Relaxed point defects in WP6O9 (P63/mmc)

Each is one defect in a periodic cell, named by the atoms that it adds and removes. Nearby atoms may have rearranged, and its site needn't be the most stable one. Unless it was free, the lattice is the bulk crystal's, which may come from another functional.

One P vacancy (O54P35W6, charge -3), relaxed in r2SCAN:
95
Lattice="9.4913 5.4798 0 0 10.9596 0 0 0 12.0125" pbc="T T T"
O 1.752 2.711 1.242
O -0.001 4.616 1.219
O 6.331 5.116 1.335
O 7.732 8.195 1.257
O 1.901 8.437 1.299
O 3.159 10.595 1.336
O 7.592 13.919 1.305
O 5.099 2.954 1.389
P 1.567 4.178 1.361
P 4.811 4.552 1.42
P 7.844 4.558 1.435
P 3.144 7.39 1.419
O 4.392 8.433 1.396
P 7.922 9.662 1.365
P 1.647 10.035 1.434
P 4.68 10.031 1.421
P 6.348 12.872 1.419
O 0.005 1.608 3.031
O 1.755 4.598 2.987
O 4.558 4.753 3.001
O 3.074 7.097 3.005
O 1.399 10.114 3.018
O 7.738 10.093 2.988
O 4.935 10.236 3.001
O 6.41 12.58 3.005
O 8.09 15.601 3.019
P 0 1.865 4.478
P 1.503 4.485 4.532
P 7.989 9.967 4.532
O 5.08 2.95 4.611
P 7.852 4.546 4.602
P 4.808 4.554 4.573
P 3.155 7.392 4.579
O 4.41 8.43 4.604
P 1.638 10.025 4.602
P 4.682 10.034 4.572
P 6.336 12.872 4.579
O 0.001 5.104 4.663
O 6.33 5.11 4.689
O 1.917 8.428 4.731
O 3.16 10.59 4.686
O 7.574 13.908 4.726
O 1.251 2.94 4.803
O 8.237 8.42 4.794
W 3.171 5.5 6.009
W -0.001 10.952 6.042
W 6.32 10.98 6.009
O 4.413 2.565 7.26
O 0 5.875 7.334
O 6.32 5.88 7.331
O 5.079 8.045 7.261
O 3.171 11.359 7.331
P 1.649 0.952 7.447
O 1.927 2.56 7.448
P 3.177 3.597 7.427
P 1.517 6.449 7.446
P 4.794 6.447 7.425
P 7.843 6.433 7.449
O 1.251 8.038 7.367
O 7.566 8.042 7.443
P 6.315 9.078 7.427
P 4.698 11.926 7.425
P 7.974 11.929 7.446
O 8.24 13.518 7.368
P 0 9.098 7.459
O 3.297 3.936 8.99
O 8.1 6.213 9.013
O 1.755 6.281 9.026
O 4.577 6.389 9.011
O 6.197 9.414 8.99
O 1.39 11.686 9.012
O 7.736 11.761 9.026
O 4.914 11.867 9.01
O 9.49 14.834 9.037
O 1.913 2.59 10.502
O 7.578 8.072 10.511
P 1.653 0.984 10.581
P 3.174 3.611 10.569
P 1.516 6.482 10.62
P 4.785 6.46 10.624
P 7.838 6.466 10.584
P 6.316 9.092 10.571
P -0.001 9.155 10.646
P 4.706 11.939 10.624
P 7.974 11.962 10.62
O 4.407 2.586 10.735
O -0.001 5.918 10.73
O 6.326 5.909 10.699
O 1.252 8.073 10.698
O 5.084 8.066 10.734
O 3.166 11.388 10.696
O 8.238 13.553 10.698
W 0.001 0.01 11.985
W 3.181 5.514 11.989
W 6.309 10.995 11.99

One P vacancy (O54P35W6, charge -2, atomic moments summing to 0.8 μB), loosely relaxed in r2SCAN:
95
Lattice="9.4913 5.4798 0 0 10.9596 0 0 0 12.0125" pbc="T T T"
O 9.49 10.168 1.128
O 5.088 2.94 1.344
O 1.912 8.429 1.258
O 7.582 13.91 1.272
O 1.673 2.746 1.377
P 1.545 4.226 1.374
P 4.799 4.532 1.415
P 7.832 4.543 1.423
O 6.319 5.107 1.367
P 3.151 7.387 1.412
O 7.813 8.23 1.395
O 4.403 8.419 1.354
P 7.944 9.709 1.38
P 1.66 10.02 1.422
P 4.693 10.012 1.415
O 3.172 10.587 1.376
P 6.34 12.868 1.413
O 1.656 4.749 2.988
O 4.501 4.7 2.995
O 3.093 7.139 3.009
O 1.391 10.044 3.011
O 4.998 10.182 2.994
O 7.838 10.245 2.989
O 6.382 12.618 3.009
O 8.095 15.545 3.011
O 0.013 1.387 3.201
P 1.493 4.567 4.533
P 8.001 10.049 4.532
P 0.002 1.951 4.574
P 4.781 4.541 4.563
P 7.808 4.532 4.57
O 6.307 5.115 4.637
P 3.178 7.394 4.584
O 4.434 8.423 4.641
P 1.682 10.01 4.569
P 4.709 10.021 4.559
O 3.183 10.595 4.626
P 6.312 12.873 4.584
O 5.056 2.944 4.651
O 1.25 2.997 4.733
O 8.242 8.477 4.718
O 0.001 5.16 4.778
O 1.944 8.434 4.78
O 7.55 13.913 4.764
W 3.169 5.505 6.006
W 0 10.958 6.018
W 6.32 10.981 6.007
O 4.419 2.568 7.296
O 6.315 5.876 7.293
O 5.073 8.048 7.294
O 3.176 11.357 7.286
O 1.922 2.554 7.38
P 3.176 3.599 7.423
O -0.001 5.87 7.403
P 4.789 6.447 7.426
P 7.817 6.439 7.433
O 1.244 8.037 7.369
O 7.571 8.035 7.367
P 6.316 9.077 7.422
P 1.675 11.918 7.433
P 4.702 11.926 7.426
O 8.247 13.517 7.362
P 1.521 6.435 7.456
P 7.969 11.916 7.454
P 9.49 14.539 7.497
O 3.221 3.919 8.987
O 8.088 6.236 8.992
O 1.812 6.304 9.02
O 4.595 6.333 9.004
O 6.277 9.39 8.987
O 1.405 11.702 8.991
O 4.891 11.805 9.003
O 7.677 11.79 9.02
O 9.484 14.862 9.036
P 1.649 0.965 10.582
O 1.9 2.568 10.559
P 3.16 3.598 10.571
P 4.792 6.445 10.615
P 7.841 6.446 10.585
P 1.519 6.474 10.607
O 7.59 8.049 10.577
P 6.33 9.078 10.574
O 9.49 11.392 10.646
P 4.698 11.923 10.615
P 7.97 11.954 10.608
O 4.398 2.572 10.694
O 6.333 5.887 10.699
O 1.245 8.067 10.68
O 5.092 8.052 10.696
P -0.001 9.142 10.665
O 3.157 11.369 10.703
O 8.245 13.547 10.687
W 3.181 5.502 11.99
W 0.001 10.946 11.985
W 6.308 10.982 11.99

One O vacancy (O53P36W6, charge +2), loosely relaxed in r2SCAN:
95
Lattice="9.4913 5.4798 0 0 10.9596 0 0 0 12.0125" pbc="T T T"
W 3.154 5.472 0.003
W 6.339 10.954 0.002
P 0.001 1.967 1.056
O 0 5.093 1.327
O 6.302 5.107 1.333
O 4.414 8.406 1.295
O 3.191 10.588 1.333
O 5.077 13.885 1.293
O 1.228 2.908 1.414
P 4.791 4.513 1.426
P 7.801 4.543 1.448
P 1.52 4.555 1.433
P 3.17 7.383 1.429
O 1.914 8.431 1.391
O 8.263 8.388 1.406
P 1.692 10.024 1.447
P 4.701 9.993 1.426
P 7.971 10.033 1.432
P 6.322 12.863 1.43
O 7.578 13.91 1.397
O 4.544 4.625 3.004
O 1.78 4.694 3.003
O 8.105 4.793 3.004
O 3.214 7.078 3.003
O 4.95 10.109 3.004
O 7.713 10.168 3.003
O 1.39 10.27 3.003
O 6.275 12.556 3.003
O 1.229 2.909 4.592
P 4.791 4.513 4.582
P 7.802 4.543 4.56
P 1.521 4.556 4.574
P 3.17 7.383 4.576
O 1.914 8.431 4.615
O 8.262 8.391 4.602
P 1.691 10.024 4.56
P 4.702 9.993 4.582
P 7.972 10.036 4.574
P 6.323 12.861 4.576
O 7.578 13.91 4.61
O 0.001 5.096 4.679
O 6.303 5.106 4.674
O 4.414 8.406 4.712
O 3.19 10.586 4.674
O 5.079 13.885 4.715
P 0.001 1.971 4.954
W 0.002 0.011 6.009
W 3.152 5.474 6.004
W 6.341 10.954 6.005
O 1.922 2.526 7.292
O 6.311 5.842 7.344
O 0 5.854 7.344
O 1.252 8.023 7.322
O 7.569 8.007 7.287
O 3.183 11.322 7.34
O 8.241 13.502 7.319
P 3.167 3.567 7.433
P 1.518 6.407 7.432
P 4.798 6.429 7.441
P 7.809 6.419 7.435
O 5.07 8.023 7.381
P 6.324 9.047 7.434
P 1.684 11.897 7.435
P 4.695 11.909 7.441
P 7.973 11.887 7.431
O 4.422 13.503 7.377
P 0 9.003 7.454
O 3.096 3.85 9.01
O 4.532 6.24 9.01
O 1.769 6.306 9.011
O 8.085 6.295 9.009
O 6.398 9.331 9.01
O 4.957 11.722 9.01
O 1.412 11.767 9.01
O 7.722 11.79 9.01
O 9.487 14.843 9.01
P 3.167 3.566 10.586
P 1.518 6.407 10.589
P 4.798 6.429 10.578
P 7.809 6.419 10.583
O 5.07 8.023 10.639
P 0 9.004 10.567
P 6.325 9.046 10.586
P 1.684 11.897 10.584
P 4.694 11.909 10.58
P 7.975 11.888 10.589
O 4.422 13.502 10.643
O 1.922 2.525 10.729
O 6.311 5.841 10.675
O 0.001 5.854 10.677
O 1.252 8.024 10.698
O 7.57 8.007 10.732
O 3.182 11.321 10.68
O 8.241 13.503 10.702
W 9.489 5.493 12.011

One O vacancy (O53P36W6, charge -2), loosely relaxed in r2SCAN:
95
Lattice="9.4913 5.4798 0 0 10.9596 0 0 0 12.0125" pbc="T T T"
O 8.406 8.531 1.202
O 3.156 10.566 1.223
P 1.451 4.464 1.306
O 7.581 13.885 1.288
P 0.039 1.97 1.428
P 4.814 4.535 1.423
O 6.35 5.091 1.383
P 3.187 7.375 1.414
O 1.923 8.408 1.355
O 4.433 8.427 1.37
P 1.655 10.012 1.406
P 4.683 10.028 1.418
P 6.331 12.856 1.422
O 5.084 13.889 1.393
P 7.862 15.477 1.421
O 1.44 2.752 1.474
P 8.121 10.204 1.597
O 4.526 4.7 2.995
O 1.784 4.753 2.957
O 3.191 7.081 2.996
O 9.311 7.11 3.021
O 1.471 10.222 3.002
O 4.784 10.265 3.012
O 6.417 12.547 3.014
O 8.147 15.547 3.011
O 7.398 9.781 3.118
P 1.461 4.547 4.465
O 9.403 10.539 4.531
O 1.242 2.931 4.582
P 4.799 4.524 4.558
O 6.328 5.085 4.631
P 3.172 7.383 4.561
P 9.481 7.38 4.581
O 1.909 8.408 4.635
O 4.417 8.428 4.646
P 7.89 9.926 4.594
P 1.643 10.009 4.587
P 4.663 10.033 4.591
P 6.332 12.846 4.591
O 5.075 13.882 4.622
P 7.848 15.471 4.584
O 7.571 13.882 4.743
O 3.145 10.571 4.796
O 8.262 8.372 4.905
W 3.149 5.486 5.992
W 0.001 10.948 6.011
W 6.31 10.963 6.034
O 9.488 11.347 7.2
O 1.901 2.55 7.265
O 4.393 2.564 7.294
O 6.326 5.865 7.277
O 1.251 8.023 7.329
O 5.072 8.024 7.31
P 1.637 0.96 7.446
P 3.143 3.588 7.404
P 1.504 6.422 7.413
P 4.796 6.419 7.398
P 7.837 6.424 7.441
O 7.563 8.025 7.437
O 3.155 11.355 7.446
P 4.685 11.927 7.446
P 7.978 11.889 7.447
O 8.23 13.498 7.429
P 9.488 14.532 7.45
P 6.308 9.061 7.455
O 1.317 0.91 9.015
O 3.115 3.848 8.984
O 1.658 6.231 9
O 8.079 6.204 9.004
O 4.582 6.281 8.976
O 0.064 9.379 9.013
O 6.268 9.391 9.014
O 7.869 11.637 9.026
O 5.014 11.848 9.002
P 1.659 0.981 10.594
P 3.186 3.599 10.584
P 1.546 6.434 10.61
P 4.795 6.448 10.584
P 7.84 6.432 10.585
O 7.587 8.033 10.601
P 0.019 9.062 10.596
P 6.331 9.074 10.599
O 3.17 11.376 10.583
P 4.731 11.923 10.602
P 7.997 11.893 10.622
O 8.254 13.504 10.616
O 1.925 2.577 10.728
O 4.425 2.579 10.681
O 6.331 5.878 10.687
O 1.284 8.037 10.673
O 5.089 8.044 10.675
O 0.031 5.891 10.839
W 3.24 5.502 11.967
W 0.004 10.95 12.006
W 6.302 10.981 11.991

One O vacancy (O53P36W6, charge +1, atomic moments summing to 0.6 μB), loosely relaxed in r2SCAN:
95
Lattice="9.4913 5.4798 0 0 10.9596 0 0 0 12.0125" pbc="T T T"
W 3.16 5.473 0.002
W 9.489 5.479 0.023
W 6.338 10.951 0.003
P 0.002 1.913 1.345
O 0.001 5.082 1.297
O 6.304 5.091 1.333
O 4.423 8.4 1.275
O 3.187 10.57 1.332
O 5.067 13.88 1.272
P 1.517 4.543 1.437
P 4.792 4.508 1.42
P 7.81 4.524 1.444
P 3.182 7.374 1.428
O 1.923 8.409 1.401
P 1.68 10.005 1.442
P 4.699 9.988 1.421
P 7.976 10.021 1.438
P 6.308 12.854 1.429
O 7.568 13.888 1.405
O 1.259 2.922 1.465
O 8.235 8.4 1.457
O 4.545 4.601 3.004
O 1.763 4.78 3.003
O 8.102 4.767 3.004
O 3.262 7.083 3.003
O 4.949 10.083 3.004
O 1.393 10.244 3.003
O 7.729 10.254 3.004
O 6.228 12.562 3.003
O 1.257 2.921 4.542
P 1.516 4.542 4.569
P 4.794 4.509 4.587
P 7.812 4.525 4.565
P 3.183 7.374 4.579
O 1.923 8.408 4.607
O 8.234 8.401 4.55
P 1.681 10.004 4.564
P 4.7 9.988 4.587
P 7.975 10.021 4.57
P 6.31 12.854 4.578
O 7.57 13.889 4.602
P 0 1.913 4.663
O 0 5.082 4.71
O 6.306 5.091 4.675
O 4.424 8.4 4.732
O 3.187 10.57 4.675
O 5.069 13.88 4.735
W 3.154 5.471 6.005
W 0.004 10.958 5.985
W 6.333 10.954 6.005
O 1.91 2.537 7.266
O 6.327 5.85 7.341
O 1.251 8.035 7.314
O 7.581 8.017 7.262
O 3.167 11.33 7.337
O 8.241 13.514 7.313
P 3.154 3.569 7.433
O 0 5.869 7.353
P 1.518 6.427 7.432
P 4.811 6.425 7.44
P 7.831 6.431 7.424
O 5.081 8.024 7.4
P 0 9.037 7.439
P 6.337 9.049 7.432
P 1.662 11.91 7.425
P 4.682 11.906 7.441
P 7.973 11.906 7.43
O 4.411 13.504 7.397
O 1.398 0.845 9.01
O 3.059 3.848 9.01
O 4.544 6.22 9.009
O 1.778 6.323 9.011
O 8.097 6.331 9.009
O 6.433 9.329 9.009
O 0 9.358 9.01
O 4.945 11.702 9.011
O 7.714 11.805 9.009
P 3.154 3.569 10.588
P 1.52 6.426 10.59
P 4.811 6.425 10.578
P 7.83 6.432 10.594
O 5.081 8.023 10.62
P 0.002 9.037 10.581
P 6.337 9.048 10.586
P 1.663 11.91 10.596
P 4.682 11.905 10.58
P 7.974 11.907 10.588
O 4.41 13.503 10.624
O 6.327 5.85 10.679
O 0.001 5.869 10.667
O 1.252 8.034 10.706
O 3.167 11.329 10.683
O 8.242 13.515 10.707
O 1.91 2.536 10.755
O 7.582 8.018 10.757

One O vacancy (O53P36W6, charge -1, atomic moments summing to 0.6 μB), loosely relaxed in r2SCAN:
95
Lattice="9.4913 5.4798 0 0 10.9596 0 0 0 12.0125" pbc="T T T"
O 8.312 8.45 1.242
O 1.922 8.41 1.349
O 4.43 8.416 1.343
O 3.168 10.572 1.278
O 7.575 13.885 1.282
P 0.018 1.92 1.423
O 1.34 2.841 1.417
P 1.441 4.507 1.379
P 4.805 4.526 1.426
O 6.333 5.091 1.368
P 3.181 7.38 1.421
P 1.656 10.011 1.413
P 4.691 10.014 1.42
P 6.325 12.857 1.417
O 5.074 13.885 1.358
P 7.848 15.478 1.419
P 8.115 10.097 1.461
O 4.521 4.674 3
O 1.751 4.759 2.986
O 3.194 7.088 3.001
O 9.381 7.082 3.008
O 7.606 10.031 3.05
O 1.433 10.198 2.999
O 4.88 10.198 3.009
O 6.382 12.575 3.007
O 8.127 15.564 3.004
P 1.492 4.543 4.531
O 1.243 2.934 4.603
P 4.803 4.525 4.569
O 6.326 5.093 4.636
P 3.17 7.383 4.573
P 9.481 7.383 4.576
P 1.647 10.012 4.581
P 4.676 10.018 4.589
P 7.945 9.985 4.588
O 9.459 10.569 4.645
P 6.328 12.856 4.588
P 7.845 15.48 4.582
O 1.913 8.412 4.65
O 4.416 8.42 4.673
O 3.159 10.578 4.73
O 5.074 13.886 4.656
O 7.571 13.889 4.732
O 8.242 8.398 4.775
W 3.164 5.482 6.001
W 0.001 10.953 6.004
W 6.316 10.967 6.023
O 0.001 5.867 7.238
O 1.908 2.549 7.282
O 4.405 2.557 7.315
O 6.324 5.862 7.303
O 1.253 8.023 7.329
O 5.073 8.025 7.324
P 1.641 0.957 7.436
P 3.154 3.58 7.417
P 1.509 6.422 7.42
P 4.804 6.426 7.423
P 7.839 6.425 7.434
O 7.572 8.025 7.39
P 0.003 9.057 7.437
P 6.317 9.058 7.441
O 3.159 11.347 7.405
P 4.684 11.919 7.445
P 7.982 11.897 7.438
O 8.239 13.502 7.406
O 1.343 0.878 9.01
O 3.13 3.85 8.998
O 1.668 6.24 9.009
O 8.08 6.227 9.005
O 4.562 6.28 9.002
O 0.056 9.382 9.005
O 6.284 9.373 9.008
O 7.837 11.662 9.019
O 4.993 11.817 9.01
P 1.654 0.964 10.589
P 3.17 3.585 10.59
P 1.528 6.436 10.606
P 4.795 6.433 10.599
P 7.837 6.429 10.584
O 7.581 8.03 10.625
P 0.01 9.064 10.582
P 6.325 9.063 10.589
O 3.169 11.358 10.617
P 4.711 11.916 10.601
P 7.979 11.907 10.604
O 8.245 13.512 10.61
O 1.916 2.56 10.719
O 4.416 2.562 10.691
O 6.325 5.868 10.696
O 1.267 8.037 10.673
O 5.081 8.031 10.687
O 0.01 5.889 10.835
W 3.185 5.49 11.994
W 6.321 10.967 12
W 9.489 16.431 12.007

One interstitial W atom (O54P36W7, charge +2, atomic moments summing to 1.8 μB), loosely relaxed in r2SCAN:
97
Lattice="9.4913 5.4798 0 0 10.9596 0 0 0 12.0125" pbc="T T T"
W 3.17 5.471 0.002
W 0.036 10.977 0.018
W 6.325 10.976 0.003
W 2.506 12.403 0.592
O 0.001 5.067 1.237
O 5.006 2.89 1.268
O 6.309 5.072 1.304
O 4.396 8.422 1.257
O 7.545 13.887 1.301
P 4.783 4.518 1.426
P 1.525 4.611 1.439
P 3.182 7.365 1.443
O 1.907 8.38 1.371
O 8.209 8.42 1.398
P 4.76 9.972 1.44
P 7.971 10.032 1.443
P 6.303 12.844 1.428
O 1.243 2.907 1.472
P 7.8 4.503 1.454
P 9.388 7.343 1.507
P 1.564 9.937 1.506
O 3.142 10.578 1.47
O 4.562 4.616 3
O 1.728 4.804 3
O 9.412 7.006 3.041
O 3.256 7.107 3.01
O 1.288 10.106 3.042
O 5.031 10.066 3.001
O 7.798 10.254 3.008
O 6.278 12.606 3.003
O 8.078 15.618 2.995
O 1.247 2.95 4.558
P 4.817 4.524 4.594
P 1.518 4.554 4.591
P 3.193 7.381 4.601
P 9.482 7.403 4.604
P 1.66 9.99 4.609
P 4.701 9.997 4.588
P 7.992 10.039 4.599
O 3.176 10.564 4.559
P 6.327 12.866 4.597
P 7.838 15.483 4.594
O 5.083 2.934 4.732
O 6.332 5.1 4.673
O 1.937 8.4 4.68
O 4.431 8.413 4.737
O 8.242 8.439 4.655
O 7.583 13.89 4.675
O 0.012 5.11 4.752
W 0.007 0.013 6.01
W 3.186 5.478 6.002
W 6.335 10.965 6.002
O 1.933 2.554 7.173
O 3.179 11.354 7.174
P 1.683 0.971 7.318
O 1.261 8.036 7.31
O 7.59 8.033 7.295
P 3.165 3.58 7.39
O 0.008 5.877 7.405
O 6.349 5.866 7.365
P 1.529 6.442 7.428
P 4.829 6.431 7.437
P 7.855 6.446 7.418
O 5.094 8.029 7.406
P 0.02 9.062 7.418
P 6.345 9.061 7.429
P 4.684 11.909 7.389
P 7.983 11.928 7.435
O 4.421 13.511 7.432
O 8.256 13.526 7.365
O 1.573 0.913 8.946
O 2.979 3.861 8.97
O 4.558 6.213 9.015
O 1.826 6.349 9.008
O 8.164 6.338 9.012
O 0.068 9.391 9.01
O 6.423 9.358 9.01
O 4.834 11.604 8.969
O 7.659 11.801 9.014
P 1.578 0.916 10.508
P 3.198 3.618 10.518
P 4.731 11.918 10.517
O 4.453 13.529 10.465
O 0.01 5.882 10.626
P 1.531 6.442 10.566
P 4.839 6.435 10.567
P 7.852 6.461 10.564
O 5.098 8.028 10.626
P 0.029 9.051 10.562
P 6.345 9.065 10.57
P 7.991 11.933 10.566
O 6.361 5.867 10.672
O 1.269 8.041 10.721
O 7.597 8.038 10.738
O 8.261 13.534 10.672
O 1.935 2.578 10.805
O 3.198 11.346 10.802

One interstitial W atom (O54P36W7, charge +4, atomic moments summing to 1.8 μB), loosely relaxed in r2SCAN:
97
Lattice="9.4913 5.4798 0 0 10.9596 0 0 0 12.0125" pbc="T T T"
W 0.076 0.043 0.037
W 3.165 5.457 0.003
W 6.311 10.969 0.004
W 2.393 1.381 0.672
O 0.014 5.075 1.246
O 5.005 2.888 1.291
O 6.301 5.073 1.284
O 1.935 8.345 1.337
O 4.408 8.43 1.258
O 7.541 13.881 1.276
P 4.776 4.509 1.439
O 8.191 8.461 1.35
P 6.294 12.84 1.437
O 1.254 2.804 1.515
P 7.767 4.484 1.471
P 1.55 4.722 1.462
P 3.221 7.347 1.452
P 9.322 7.381 1.521
P 1.563 9.862 1.52
P 4.872 9.938 1.462
P 7.973 10.075 1.452
O 3.054 10.643 1.514
O 4.555 4.629 3.002
O 1.724 4.798 3.013
O 9.295 6.992 3.033
O 3.261 7.105 3.009
O 1.215 10.02 3.033
O 5.022 10.062 3.013
O 7.793 10.245 3.01
O 6.292 12.594 3.001
O 8.044 15.597 2.997
O 1.202 2.929 4.522
O 3.139 10.534 4.524
P 1.491 4.531 4.613
P 4.797 4.509 4.602
P 7.803 4.505 4.604
P 3.183 7.366 4.612
P 9.432 7.395 4.61
P 1.63 9.95 4.611
P 4.671 9.983 4.611
P 7.973 10.033 4.611
P 6.304 12.86 4.601
O 5.052 2.917 4.713
O 6.308 5.089 4.684
O 1.916 8.367 4.691
O 4.417 8.4 4.748
O 8.203 8.435 4.677
O 7.561 13.878 4.69
O 9.485 10.582 4.759
W 3.16 5.466 6.01
W 6.311 10.966 6.007
W 9.48 16.429 5.998
O 1.91 2.543 7.119
O 3.155 11.342 7.12
P 1.669 0.965 7.232
O 1.249 8.029 7.321
O 7.577 8.025 7.311
P 3.14 3.556 7.383
O 6.342 5.855 7.377
P 1.509 6.433 7.429
P 4.821 6.42 7.432
P 7.84 6.441 7.402
O 5.077 8.015 7.418
P 0.007 9.048 7.405
P 6.326 9.05 7.426
O 9.48 11.348 7.417
P 4.649 11.899 7.383
P 7.971 11.924 7.433
O 8.241 13.524 7.383
O 4.402 13.499 7.454
O 1.599 0.929 8.909
O 2.886 3.769 8.99
O 4.543 6.187 9.016
O 1.82 6.33 9.01
O 8.176 6.325 9.008
O 0.072 9.407 9.009
O 6.398 9.365 9.009
O 4.706 11.57 8.991
O 7.627 11.797 9.017
P 1.539 0.888 10.418
P 3.2 3.609 10.515
P 7.832 6.48 10.538
P 0.036 9.022 10.537
P 4.725 11.922 10.515
O 4.452 13.527 10.508
O 0.003 5.88 10.628
P 1.53 6.427 10.558
P 4.838 6.437 10.551
O 5.094 8.022 10.627
P 6.332 9.072 10.559
P 7.993 11.931 10.55
O 6.362 5.867 10.665
O 1.271 8.034 10.719
O 7.591 8.042 10.726
O 8.262 13.536 10.66
O 1.951 2.494 10.912
O 3.133 11.396 10.91

One interstitial W atom (O54P36W7, charge -4), loosely relaxed in r2SCAN:
97
Lattice="9.4913 5.4798 0 0 10.9596 0 0 0 12.0125" pbc="T T T"
O 0.194 4.544 1.111
O 4.025 8.859 1.104
O 1.68 8.292 1.2
O 8.026 8.27 1.195
O 6.273 5.095 1.328
P 3.072 7.57 1.342
P 8.092 9.834 1.341
P 4.789 4.537 1.399
P 7.788 4.499 1.377
P 6.327 12.837 1.403
O 7.555 13.844 1.366
O 5.091 13.897 1.389
P 1.781 4.514 1.527
P 4.796 10.243 1.531
W 2.011 12.116 1.468
P 9.281 7.13 1.583
P 1.326 9.948 1.579
O 2.355 3.149 1.94
O 3.902 11.419 1.956
O 7.99 4.64 2.977
O 4.481 4.765 2.977
O 1.547 5.129 3.034
O 3.224 7.387 2.975
O 5.212 9.721 3.033
O 8.002 10.054 2.974
O 6.347 12.438 2.977
O 8.713 7.155 3.151
O 1.046 9.453 3.151
O 1.096 2.983 4.37
O 3.128 10.413 4.369
P 4.772 4.507 4.534
P 1.442 4.584 4.539
P 4.69 9.916 4.538
P 6.291 12.834 4.531
O 5.033 13.864 4.508
P 7.823 4.517 4.551
P 3.196 7.352 4.586
P 9.321 7.405 4.584
P 1.578 9.848 4.581
P 7.965 10.052 4.584
O 7.526 13.866 4.632
O 6.28 5.06 4.668
O 4.445 8.347 4.846
O 9.451 10.64 4.838
O 1.976 8.322 4.97
O 8.201 8.513 4.976
W 9.461 5.462 5.935
W 3.163 5.435 5.966
W 6.293 10.969 5.97
O 1.932 2.568 7.232
O 4.433 2.56 7.217
O 6.293 5.876 7.243
O 3.196 11.347 7.213
O 8.239 13.468 7.211
O 5.056 8.04 7.334
O 9.49 11.315 7.333
P 3.163 3.558 7.4
P 1.514 6.403 7.417
P 4.784 6.437 7.388
P 7.827 6.417 7.386
O 1.23 7.999 7.412
O 7.542 8.025 7.412
P 6.303 9.069 7.417
P 1.61 11.882 7.428
P 4.666 11.92 7.397
P 7.967 11.885 7.384
P 9.468 14.527 7.382
O 8.05 6.18 8.922
O 1.327 11.699 8.858
O 9.349 14.819 8.92
O 3.29 3.838 8.973
O 1.81 6.177 8.967
O 4.542 6.31 8.956
O 6.257 9.445 8.967
O 7.739 11.766 8.955
O 4.961 11.889 8.972
P 7.865 6.393 10.521
P 1.553 6.471 10.548
O 7.602 8.024 10.48
O 1.255 8.054 10.48
P 6.38 9.071 10.548
P 9.462 14.57 10.521
O 1.944 2.596 10.564
P 3.178 3.596 10.576
O 0.041 5.885 10.645
O 6.312 5.873 10.6
P 4.819 6.46 10.554
O 5.117 8.055 10.642
O 3.226 11.337 10.579
P 4.706 11.912 10.578
P 8 11.903 10.558
O 8.238 13.489 10.628
O 4.442 2.564 10.767
P 1.833 12.015 11.294
W 3.214 5.574 11.957
W 6.438 10.956 11.96
W 9.287 16.313 11.989

One interstitial W atom (O54P36W7, charge +3, atomic moments summing to 0.9 μB), loosely relaxed in r2SCAN:
97
Lattice="9.4913 5.4798 0 0 10.9596 0 0 0 12.0125" pbc="T T T"
W 0.039 0.023 0.016
W 3.168 5.458 0.007
W 6.312 10.972 0.004
W 2.462 12.378 0.642
O 0 5.049 1.247
O 6.294 5.065 1.293
O 4.378 8.431 1.261
O 4.992 13.84 1.283
O 7.531 13.877 1.288
P 4.768 4.509 1.432
P 1.531 4.638 1.447
P 3.182 7.355 1.449
O 1.9 8.36 1.352
O 8.188 8.424 1.372
P 4.786 9.965 1.448
P 7.962 10.038 1.448
P 6.29 12.833 1.431
O 1.25 2.856 1.474
P 9.34 7.342 1.505
P 1.536 9.896 1.504
O 3.098 10.611 1.473
P 7.774 15.447 1.462
O 4.553 4.62 3.001
O 1.727 4.779 3.004
O 9.362 7.002 3.034
O 3.237 7.099 3.01
O 1.257 10.067 3.035
O 5.006 10.073 3.004
O 7.776 10.234 3.008
O 6.28 12.596 3.001
O 8.054 15.604 2.996
O 1.221 2.931 4.547
O 3.149 10.55 4.549
P 1.496 4.535 4.599
P 4.8 4.513 4.598
P 3.178 7.373 4.606
P 9.452 7.395 4.607
P 1.638 9.967 4.61
P 4.676 9.988 4.598
P 7.975 10.027 4.603
P 6.308 12.858 4.598
P 7.815 15.47 4.599
O 5.061 2.922 4.723
O 6.313 5.09 4.68
O 1.916 8.38 4.688
O 4.419 8.402 4.733
O 8.214 8.428 4.668
O 9.487 10.584 4.743
O 7.564 13.88 4.683
W 3.167 5.467 6.006
W 9.487 5.48 6.006
W 6.32 10.965 6.012
O 1.911 2.543 7.147
O 3.156 11.341 7.149
P 1.668 0.963 7.283
O 1.248 8.029 7.319
O 7.575 8.024 7.306
P 3.142 3.561 7.391
O 6.338 5.856 7.376
P 1.511 6.434 7.431
P 4.817 6.42 7.436
P 7.841 6.438 7.413
O 5.078 8.017 7.405
P 0.006 9.05 7.416
P 6.328 9.05 7.43
O 9.483 11.347 7.404
P 4.654 11.899 7.391
P 7.972 11.922 7.438
O 4.403 13.5 7.446
O 8.24 13.521 7.38
O 1.584 0.92 8.937
O 2.916 3.803 8.986
O 4.539 6.201 9.017
O 1.808 6.329 9.011
O 8.164 6.328 9.01
O 0.064 9.397 9.01
O 6.395 9.353 9.012
O 4.752 11.579 8.986
O 7.639 11.788 9.018
P 1.551 0.896 10.469
P 3.207 3.613 10.521
P 4.732 11.927 10.521
O 4.465 13.535 10.482
P 1.521 6.427 10.567
P 4.827 6.429 10.563
P 7.836 6.462 10.554
O 5.089 8.018 10.636
P 0.022 9.033 10.552
P 6.328 9.065 10.569
O 9.488 11.356 10.638
P 7.982 11.926 10.564
O 6.351 5.863 10.665
O 1.259 8.029 10.717
O 7.581 8.035 10.73
O 8.252 13.529 10.663
O 1.96 2.517 10.885
O 3.158 11.395 10.883
